Relaxed structures from a DFT study of a stack of MoSe2, WSe2 and WSe2 (bottom to top) in AbA CaC AcA stacking; sites lettered from the bottom, anions in capitals, strained to a common lattice

They can include metastable forms, forms that only their symmetry keeps from distorting, and reference structures, such as a clean host or a free molecule. Many lattices were held, and may come from another functional.

A free-standing sheet (1 Mo, 6 Se and 2 W atoms), relaxed in r2SCAN+rVV10:
9
Lattice="2.8604 -1.6514 0 2.8604 1.6514 0 0 0 31" pbc="T T F"
Se 0 0 7.24
Mo 1.907 0 8.9
Se 0 0 10.561
Se 3.814 0 13.825
W 0 0 15.493
Se 3.814 0 17.161
Se 0 0 20.426
W 3.814 0 22.095
Se 0 0 23.761

A free-standing sheet (1 Mo, 6 Se and 2 W atoms), relaxed in rev-vdW-DF2:
9
Lattice="2.8555 -1.6486 0 2.8555 1.6486 0 0 0 31" pbc="T T F"
Se 0 0 7.277
Mo 1.904 0 8.954
Se 0 0 10.632
Se 3.807 0 13.797
W 0 0 15.487
Se 3.807 0 17.176
Se 0 0 20.351
W 3.807 0 22.041
Se 0 0 23.727

A free-standing sheet (1 Mo, 6 Se and 2 W atoms), relaxed in optB86b-vdW:
9
Lattice="2.8534 -1.6474 0 2.8534 1.6474 0 0 0 31" pbc="T T F"
Se 0 0 7.262
Mo 1.902 0 8.94
Se 0 0 10.618
Se 3.805 0 13.797
W 0 0 15.487
Se 3.805 0 17.177
Se 0 0 20.364
W 3.805 0 22.054
Se 0 0 23.742

A free-standing sheet (1 Mo, 6 Se and 2 W atoms), relaxed in LDA:
9
Lattice="2.8144 -1.6249 0 2.8144 1.6249 0 0 0 31" pbc="T T F"
Se 0 0 7.429
Mo 1.876 0 9.089
Se 0 0 10.751
Se 3.753 0 13.811
W 0 0 15.485
Se 3.753 0 17.16
Se 0 0 20.228
W 3.753 0 21.903
Se 0 0 23.575
